Relaxed structures from a DFT study of the aqueous equilibrium [NbO(O2)(OH)(H2O)3] + H2O2 ⇌ [Nb(O2)2(OH)(H2O)3] + H2O; ligand, in any protonation state: peroxide

They can include metastable forms and fragments. Learned potentials proposed many of the starting structures.

A dissolved species (7 H, 1 Nb and 8 O atoms, singlet), relaxed in B3LYP-D4 in a continuum of water:
16
pbc="F F F"
Nb -0.586 0.179 0.501
O -0.005 1.338 -1.051
O 0.274 0.794 -2.349
O -2.249 -0.384 -0.369
O -2.484 0.655 0.629
O -0.35 1.703 1.699
O 1.723 0.194 0.808
O -0.423 -1.26 1.763
O 0.117 -1.42 -0.968
H -0.561 0.946 -2.83
H -1.109 2.267 1.915
H 2.141 -0.648 1.051
H 2.233 0.541 0.057
H 0.021 -2.114 1.647
H 0.322 -0.92 -1.793
H 0.938 -1.871 -0.712

A dissolved species (5 H, 1 Nb and 7 O atoms, singlet), relaxed in B3LYP-D4 in a continuum of water:
13
pbc="F F F"
Nb 0.124 0.379 0.441
O 0.646 1.182 2.132
O 0.182 -0.203 2.304
O 0.262 1.646 -1.559
O 0.668 2.174 -0.267
O 1.683 -0.474 -0.286
O -1.745 0.732 0.204
O -0.672 -1.696 -0.011
H 1.111 1.484 -2.017
H 1.706 -1.137 -0.993
H -2.339 0.308 -0.436
H -0.085 -2.456 0.141
H -1.542 -1.938 0.347

A dissolved species (3 H, 1 Nb and 6 O atoms, singlet), relaxed in B3LYP-D4 in a continuum of water:
10
pbc="F F F"
Nb -0.051 -0.539 -0.183
O 1.097 0.054 -1.627
O 1.03 -1.418 -1.572
O -1.428 -1.913 -0.406
O -1.994 -0.595 -0.061
O -0.405 1.603 -0.019
O 0.759 -0.807 1.491
H -1.024 1.923 0.661
H 0.362 2.204 -0.02
H 1.654 -0.512 1.736

A dissolved species (7 H, 1 Nb and 8 O atoms, singlet), relaxed in B3LYP-D4 in a continuum of water:
16
pbc="F F F"
Nb -0.48 0.218 0.44
O 0.074 1.343 -1.149
O 0.17 0.783 -2.466
O -2.124 -0.361 -0.46
O -2.382 0.667 0.547
O -0.243 1.746 1.628
O 1.831 0.297 0.781
O -0.378 -1.231 1.702
O 0.414 -1.333 -0.95
H -0.752 0.813 -2.785
H -0.993 2.32 1.847
H 2.094 0.338 1.716
H 2.307 -0.465 0.41
H 0.112 -2.063 1.619
H -0.088 -2.16 -1.039
H 0.437 -0.914 -1.841

A dissolved species (7 H, 1 Nb and 8 O atoms, singlet), relaxed in B3LYP-D4 in a continuum of water:
16
pbc="F F F"
Nb -0.121 -0.611 0.017
O 1.475 -1.092 -1.066
O 0.3 -0.916 -1.919
O -1.251 -2.215 0.161
O -0.106 -2.281 1.073
O 0.681 1.478 -0.55
O -1.041 0.559 1.31
O -1.966 0.062 -1.081
O 1.541 -0.279 1.5
H 0.07 2.217 -0.392
H 1.011 1.583 -1.458
H -0.56 0.827 2.107
H -1.815 0.418 -1.973
H -2.463 0.741 -0.593
H 2.182 -1.008 1.565
H 2.064 0.517 1.3

A dissolved species (5 H, 1 Nb and 7 O atoms, singlet), relaxed in B3LYP-D4 in a continuum of water:
13
pbc="F F F"
Nb 0.565 0.543 0.358
O -1.694 -0.396 -0.403
O -1.624 -1.137 -1.635
O 0.476 1.194 -1.477
O 0.853 -0.235 -1.446
O -0.769 1.521 1.294
O 0.679 -1.208 1.118
O 2.151 1.329 1.008
H -1.936 -1.083 0.247
H -0.66 -1.014 -1.845
H -1.723 1.606 1.132
H 0.647 -2.047 0.63
H 3.035 0.926 1.019

A dissolved species (7 H, 1 Nb and 8 O atoms, singlet), relaxed in B3LYP-D4 in a continuum of water:
16
pbc="F F F"
Nb 0.214 0.864 0.417
O 1.79 0.176 1.481
O 2.385 0.497 0.193
O 1.255 -0.213 -2.189
O 0.216 0.618 -1.633
O 0.372 2.583 0.569
O -0.087 -1.539 0.112
O -1.927 0.999 -0.355
O -0.841 0.526 2.061
H 2.533 -0.363 -0.258
H 0.852 -1.101 -2.169
H -0.883 -1.824 -0.365
H -0.041 -2.1 0.902
H -2.074 0.598 -1.229
H -2.617 0.656 0.237
H -1.149 -0.378 2.228

A dissolved species with 12 outer waters (31 H, 1 Nb and 20 O atoms, singlet), relaxed in B3LYP-D4 in a continuum of water:
52
pbc="F F F"
Nb 0.141 -1.859 -0.207
O 1.731 -1.897 -1.435
O 0.489 -2.033 -2.188
O -0.777 -3.611 -0.132
O 0.527 -3.647 0.533
O 0.342 0.309 -0.541
O -0.856 -1.164 1.39
O -1.855 -1.42 -1.144
O 1.865 -1.479 1.111
H -0.335 0.927 -0.167
H 0.633 0.704 -1.402
H -0.42 -0.575 2.047
H -1.871 -0.822 -1.94
H -2.492 -1.004 -0.519
H 1.722 -1.698 2.076
H 2.246 -0.56 1.083
O -1.242 2.714 -2.388
H -0.293 2.495 -2.53
H -1.408 3.534 -2.878
O 0.261 -0.472 -4.416
H -0.667 -0.202 -4.247
H 0.428 -1.094 -3.667
O -3.132 0.032 0.825
H -2.354 -0.431 1.244
H -3.907 -0.169 1.369
O 1.434 -1.919 3.722
H 0.622 -2.474 3.704
H 1.075 -1.008 3.806
O -1.448 2.175 0.293
H -1.544 2.484 -0.637
H -2.208 1.584 0.489
O -2.156 0.268 -3.236
H -3.07 0.274 -3.558
H -1.954 1.197 -2.965
O 0.144 0.515 3.417
H 0.419 1.335 2.94
H -0.579 0.781 4.003
O 0.81 2.608 1.793
H -0.012 2.581 1.248
H 0.904 3.521 2.104
O 1.226 1.539 -2.812
H 0.972 0.869 -3.495
H 2.129 1.275 -2.509
O 3.409 0.325 -1.659
H 2.837 -0.477 -1.653
H 3.336 0.654 -0.738
O 2.929 1.004 1.041
H 3.644 1.148 1.68
H 2.218 1.646 1.283
O -1.071 -3.148 3.315
H -1.719 -2.841 3.967
H -1.122 -2.492 2.578

A dissolved species with 12 outer waters (31 H, 1 Nb and 20 O atoms, singlet), relaxed in B3LYP-D4 in a continuum of water:
52
pbc="F F F"
Nb 0.021 -1.223 -0.094
O 1.567 -1.521 -1.334
O 0.394 -1.123 -2.099
O -1.063 -2.879 -0.256
O 0.143 -3.12 0.53
O 0.63 0.887 -0.243
O -0.874 -0.533 1.531
O -1.865 -0.433 -0.925
O 1.779 -1.193 1.26
H 0.047 1.61 0.107
H 0.931 1.191 -1.129
H -0.433 -0.628 2.397
H -1.85 0.049 -1.806
H -2.373 0.146 -0.309
H 1.53 -1.338 2.209
H 2.308 -0.347 1.242
O 0.647 -1.486 3.69
H 1.002 -1.378 4.585
H 0.151 -2.345 3.669
O -0.836 3.033 0.41
H -0.89 3.237 -0.552
H -1.67 2.573 0.652
O 3.239 1.073 1.226
H 3.979 1.114 1.85
H 2.674 1.864 1.421
O -3.126 -2.986 1.653
H -3.354 -2.069 1.868
H -2.451 -2.907 0.941
O -0.627 3.196 -2.37
H 0.226 2.745 -2.565
H -0.633 4.001 -2.909
O 3.644 0.328 -1.482
H 2.973 -0.391 -1.445
H 3.608 0.704 -0.577
O -1.937 0.907 -3.194
H -1.587 1.801 -2.968
H -2.858 1.05 -3.461
O 1.439 1.392 -2.831
H 1.024 0.504 -2.893
H 2.353 1.204 -2.52
O -0.722 -3.744 3.064
H -0.333 -3.615 2.166
H -1.66 -3.518 2.901
O -2.795 1.212 1.072
H -2.147 0.59 1.499
H -3.619 1.156 1.578
O -0.409 -3.238 -3.65
H -0.119 -2.482 -3.086
H -0.037 -3.047 -4.523
O 1.666 3.276 1.714
H 0.762 3.229 1.334
H 1.536 3.474 2.654
